Relaxed crystal structures

Er2PdSi3 (P6/mmm), relaxed in r2SCAN:
{"group": "P6/mmm", "cell": {"a": 8.082, "c": 4.005}, "sites": [["Er", "1a", 0, 0, 0], ["Er", "3f", 0.5, 0, 0], ["Pd", "2d", "1/3", "2/3", 0.5], ["Si", "6m", 0.1659, 0.3318, 0.5]]}

Ba2PdGe3 (Fmmm), relaxed in PBEsol:
{"group": "Fmmm", "cell": {"a": 8.669, "b": 9.679, "c": 15.024}, "sites": [["Ba", "8f", 0.25, 0.25, 0.25], ["Ba", "8h", 0, 0.2456, 0], ["Pd", "8i", 0, 0, 0.167], ["Ge", "8i", 0, 0, 0.3327], ["Ge", "16n", 0.2497, 0, 0.0838]]}

K3PdHg2 (Pnma), relaxed in r2SCAN:
{"group": "Pnma", "cell": {"a": 13.559, "b": 4.634, "c": 13.762}, "sites": [["K", "4c", 0.054, 0.25, 0.1227], ["K", "4c", 0.2159, 0.25, 0.7828], ["K", "4c", 0.3906, 0.25, 0.0502], ["Pd", "4c", 0.1265, 0.25, 0.3663], ["Hg", "4c", 0.2939, 0.25, 0.4749], ["Hg", "4c", 0.468, 0.25, 0.8119]]}

K3PdHg2 (Immm), relaxed in r2SCAN:
{"group": "Immm", "cell": {"a": 4.607, "b": 15.444, "c": 6.213}, "sites": [["Pd", "2a", 0, 0, 0], ["Hg", "4h", 0, 0.4004, 0.5], ["K", "2d", 0.5, 0, 0.5], ["K", "4g", 0, 0.2567, 0]]}

K (Im-3m), relaxed in r2SCAN:
{"group": "Im-3m", "cell": {"a": 5.348}, "sites": [["K", "2a", 0, 0, 0]]}

Nd2Ru3Pd (R-3m), relaxed in r2SCAN:
{"group": "R-3m", "cell": {"a": 5.274, "c": 13.977}, "sites": [["Nd", "6c", 0, 0, 0.3807], ["Ru", "9d", 0.5, 0, 0.5], ["Pd", "3a", 0, 0, 0]]}

Zr2PdGa3 (Cm), relaxed in r2SCAN:
{"group": "Cm", "cell": {"a": 10.007, "b": 4.222, "c": 6.599, "beta": 131.24}, "sites": [["Zr", "2a", 0, 0, 0], ["Zr", "2a", 0.0833, 0, 0.5842], ["Pd", "2a", 0.3725, 0, 0.1883], ["Ga", "2a", 0.377, 0, 0.5903], ["Ga", "2a", 0.6939, 0, 0.4154], ["Ga", "2a", 0.7047, 0, 0.9959]]}

Ba3PdAs2 (Pnma), relaxed in r2SCAN:
{"group": "Pnma", "cell": {"a": 12.919, "b": 4.693, "c": 12.677}, "sites": [["Ba", "4c", 0.0559, 0.25, 0.1245], ["Ba", "4c", 0.2169, 0.25, 0.8034], ["Ba", "4c", 0.3819, 0.25, 0.0515], ["Pd", "4c", 0.1237, 0.25, 0.365], ["As", "4c", 0.3011, 0.25, 0.4854], ["As", "4c", 0.474, 0.25, 0.8119]]}

Ba3PdAs2 (R-3m), relaxed in r2SCAN:
{"group": "R-3m", "cell": {"a": 5.189, "c": 26.912}, "sites": [["Ba", "3a", 0, 0, 0], ["Ba", "6c", 0, 0, 0.2187], ["Pd", "3b", 0, 0, 0.5], ["As", "6c", 0, 0, 0.4042]]}
